Relaxed surfaces of NiMgPt4Zn4 (P4/m)

Miller indices refer to the conventional cell with roughly a = 6.3 Å, c = 3.4 Å. A slab's termination, or an adsorbate's site, needn't be the most stable one. Unless it was free, the lattice is the bulk crystal's, which may come from another functional.

A (211) slab (4 Mg, 4 Ni, 16 Pt and 16 Zn atoms), relaxed in r2SCAN:
40
Lattice="7.2208 0 0 -3.3504 8.7865 0 0 0 21.0067" pbc="T T F"
Mg 0.143 6.616 6.945
Zn 0.773 1.321 7.116
Zn 2.403 8.414 7.093
Zn 2.994 3.14 7.157
Zn 5.133 4.758 7.192
Pt 3.319 0.581 7.288
Pt -2.396 7.5 7.272
Ni 5.452 2.239 7.441
Pt 0.371 3.902 7.365
Pt 2.7 5.698 7.372
Pt 6.608 0.748 9.337
Pt 1.13 7.697 9.346
Pt 1.693 2.528 9.396
Ni 3.86 4.226 9.421
Pt -1.147 5.932 9.356
Mg -1.42 8.644 9.409
Zn 4.14 1.676 9.467
Zn -0.94 3.355 9.489
Zn 1.38 5.133 9.483
Zn 3.588 6.824 9.484
Zn 5.276 0.111 11.539
Zn 2.478 3.749 11.523
Zn 4.685 5.44 11.523
Zn -0.215 7.217 11.518
Mg 0.265 1.929 11.598
Ni 2.206 6.346 11.586
Pt -2.848 8.045 11.611
Pt 2.808 1.038 11.67
Pt 4.935 2.876 11.661
Pt -0.008 4.641 11.651
Pt 3.365 4.875 13.635
Pt -1.526 6.671 13.642
Ni 0.614 8.334 13.566
Pt 6.097 1.205 13.719
Pt 1.241 3.073 13.734
Zn 0.933 5.815 13.815
Zn 1.422 0.466 13.891
Zn 3.663 2.159 13.914
Zn 3.071 7.433 13.85
Mg -1.298 3.957 14.062

A (211) slab with H added as an adsorbate (1 H, 4 Mg, 4 Ni, 16 Pt and 16 Zn atoms), relaxed in r2SCAN with the first 20 atoms held:
41
Lattice="7.2208 0 0 -3.3504 8.7865 0 0 0 21.0067" pbc="T T F"
Mg 0.143 6.616 5.695
Zn 2.403 8.414 5.843
Zn 0.773 1.321 5.866
Zn 2.994 3.14 5.907
Zn 5.133 4.758 5.942
Pt 3.319 0.581 6.038
Pt -2.396 7.5 6.022
Pt 0.371 3.902 6.115
Pt 2.7 5.698 6.122
Ni 5.452 2.239 6.191
Pt 6.608 0.748 8.087
Pt 1.693 2.528 8.146
Pt -1.147 5.932 8.106
Pt 1.13 7.697 8.096
Zn 4.14 1.676 8.217
Zn -0.94 3.355 8.239
Ni 3.86 4.226 8.171
Zn 1.38 5.133 8.233
Zn 3.588 6.824 8.234
Mg -1.42 8.644 8.159
Zn 5.268 0.102 10.288
Mg 0.263 1.929 10.345
Zn 2.485 3.75 10.268
Zn 4.706 5.446 10.267
Ni 2.203 6.346 10.337
Zn -0.229 7.222 10.282
Pt 2.807 1.036 10.435
Pt 4.938 2.877 10.416
Pt -0.004 4.647 10.403
Pt -2.842 8.035 10.369
Pt 3.417 4.872 12.373
Ni 0.639 8.305 12.362
Pt 6.099 1.185 12.46
Pt 1.269 3.075 12.474
Zn 0.991 5.756 12.542
Pt -1.528 6.663 12.471
Zn 1.41 0.479 12.637
Zn 3.088 7.424 12.62
Zn 3.677 2.148 12.677
Mg -1.275 3.926 12.816
H -0.209 7.251 13.405

A (211) slab with H added as an adsorbate (1 H, 4 Mg, 4 Ni, 16 Pt and 16 Zn atoms), relaxed in r2SCAN with the first 20 atoms held:
41
Lattice="7.2208 0 0 -3.3504 8.7865 0 0 0 21.0067" pbc="T T F"
Mg 0.143 6.616 5.695
Zn 2.403 8.414 5.843
Zn 0.773 1.321 5.866
Zn 2.994 3.14 5.907
Zn 5.133 4.758 5.942
Pt 3.319 0.581 6.038
Pt -2.396 7.5 6.022
Pt 0.371 3.902 6.115
Pt 2.7 5.698 6.122
Ni 5.452 2.239 6.191
Pt 6.608 0.748 8.087
Pt 1.693 2.528 8.146
Pt -1.147 5.932 8.106
Pt 1.13 7.697 8.096
Zn 4.14 1.676 8.217
Zn -0.94 3.355 8.239
Ni 3.86 4.226 8.171
Zn 1.38 5.133 8.233
Zn 3.588 6.824 8.234
Mg -1.42 8.644 8.159
Zn 5.28 0.121 10.283
Zn 2.463 3.74 10.27
Zn 4.674 5.442 10.269
Ni 2.201 6.345 10.34
Zn -0.214 7.221 10.267
Pt 2.797 1.045 10.422
Mg 0.259 1.943 10.377
Pt 4.937 2.87 10.413
Pt -0.012 4.643 10.415
Pt -2.851 8.06 10.371
Ni 0.661 8.323 12.304
Pt 3.354 4.823 12.373
Pt -1.517 6.634 12.381
Pt 6.108 1.153 12.53
Zn 1.507 0.395 12.622
Pt 1.262 3.06 12.577
Zn 0.94 5.806 12.583
Zn 3.096 7.383 12.621
Zn 3.688 2.132 12.686
Mg -1.313 3.957 12.797
H 0.018 2.189 13.456

A (211) slab with H added as an adsorbate (1 H, 4 Mg, 4 Ni, 16 Pt and 16 Zn atoms), relaxed in r2SCAN with the first 20 atoms held:
41
Lattice="7.2208 0 0 -3.3504 8.7865 0 0 0 21.0067" pbc="T T F"
Mg 0.143 6.616 5.695
Zn 2.403 8.414 5.843
Zn 0.773 1.321 5.866
Zn 2.994 3.14 5.907
Zn 5.133 4.758 5.942
Pt 3.319 0.581 6.038
Pt -2.396 7.5 6.022
Pt 0.371 3.902 6.115
Pt 2.7 5.698 6.122
Ni 5.452 2.239 6.191
Pt 6.608 0.748 8.087
Pt 1.693 2.528 8.146
Pt -1.147 5.932 8.106
Pt 1.13 7.697 8.096
Zn 4.14 1.676 8.217
Zn -0.94 3.355 8.239
Ni 3.86 4.226 8.171
Zn 1.38 5.133 8.233
Zn 3.588 6.824 8.234
Mg -1.42 8.644 8.159
Zn 5.29 0.113 10.284
Mg 0.263 1.919 10.341
Zn 2.474 3.745 10.269
Zn 4.686 5.441 10.282
Ni 2.204 6.352 10.34
Zn -0.226 7.217 10.273
Pt 2.808 1.038 10.425
Pt 4.931 2.886 10.416
Pt -0.013 4.642 10.397
Pt -2.811 8.016 10.379
Ni 0.613 8.376 12.307
Pt 3.323 4.882 12.383
Pt 6.088 1.236 12.469
Pt 1.206 3.091 12.476
Zn 0.927 5.85 12.529
Pt -1.557 6.698 12.475
Zn 3.055 7.46 12.599
Zn 1.403 0.497 12.655
Zn 3.64 2.185 12.666
Mg -1.33 3.986 12.807
H -1.049 6.124 13.891

A (211) slab with S added as an adsorbate (4 Mg, 4 Ni, 16 Pt, 1 S and 16 Zn atoms), relaxed in r2SCAN with the first 20 atoms held:
41
Lattice="7.2208 0 0 -3.3504 8.7865 0 0 0 21.0067" pbc="T T F"
Mg 0.143 6.616 5.695
Zn 2.403 8.414 5.843
Zn 0.773 1.321 5.866
Zn 2.994 3.14 5.907
Zn 5.133 4.758 5.942
Pt 3.319 0.581 6.038
Pt -2.396 7.5 6.022
Pt 0.371 3.902 6.115
Pt 2.7 5.698 6.122
Ni 5.452 2.239 6.191
Pt 6.608 0.748 8.087
Pt 1.693 2.528 8.146
Pt -1.147 5.932 8.106
Pt 1.13 7.697 8.096
Zn 4.14 1.676 8.217
Zn -0.94 3.355 8.239
Ni 3.86 4.226 8.171
Zn 1.38 5.133 8.233
Zn 3.588 6.824 8.234
Mg -1.42 8.644 8.159
Zn 5.249 0.098 10.309
Mg 0.254 1.928 10.333
Zn 2.485 3.751 10.26
Zn 4.72 5.46 10.263
Ni 2.193 6.338 10.336
Zn -0.238 7.235 10.331
Pt 2.817 1.048 10.425
Pt 4.942 2.893 10.411
Pt 0.007 4.671 10.417
Pt -2.863 8.03 10.354
Pt 3.433 4.87 12.356
Ni 0.52 8.43 12.446
Pt 6.079 1.235 12.468
Pt 1.252 3.063 12.458
Pt -1.652 6.749 12.506
Zn 1.366 0.525 12.628
Zn 1.048 5.649 12.607
Zn 3.026 7.463 12.576
Zn 3.663 2.194 12.68
Mg -1.276 3.962 12.815
S 0.064 7.077 14.079

A (211) slab with S added as an adsorbate (4 Mg, 4 Ni, 16 Pt, 1 S and 16 Zn atoms), relaxed in r2SCAN with the first 20 atoms held:
41
Lattice="7.2208 0 0 -3.3504 8.7865 0 0 0 21.0067" pbc="T T F"
Mg 0.143 6.616 5.695
Zn 2.403 8.414 5.843
Zn 0.773 1.321 5.866
Zn 2.994 3.14 5.907
Zn 5.133 4.758 5.942
Pt 3.319 0.581 6.038
Pt -2.396 7.5 6.022
Pt 0.371 3.902 6.115
Pt 2.7 5.698 6.122
Ni 5.452 2.239 6.191
Pt 6.608 0.748 8.087
Pt 1.693 2.528 8.146
Pt -1.147 5.932 8.106
Pt 1.13 7.697 8.096
Zn 4.14 1.676 8.217
Zn -0.94 3.355 8.239
Ni 3.86 4.226 8.171
Zn 1.38 5.133 8.233
Zn 3.588 6.824 8.234
Mg -1.42 8.644 8.159
Zn 5.26 0.094 10.316
Mg 0.254 1.936 10.343
Zn 2.469 3.745 10.264
Zn 4.69 5.432 10.261
Ni 2.219 6.334 10.336
Zn -0.201 7.244 10.28
Pt 2.805 1.038 10.411
Pt 4.939 2.858 10.39
Pt 0.003 4.688 10.438
Pt -2.879 8.039 10.388
Pt 3.388 4.824 12.364
Pt -1.539 6.626 12.367
Ni 0.472 8.484 12.399
Pt 6.08 1.24 12.472
Pt 1.236 3.062 12.488
Zn 1.402 0.477 12.622
Zn 3.644 2.19 12.666
Zn 0.938 5.712 12.662
Zn 3.251 7.407 12.747
Mg -1.305 3.922 12.813
S 1.37 7.518 14.074
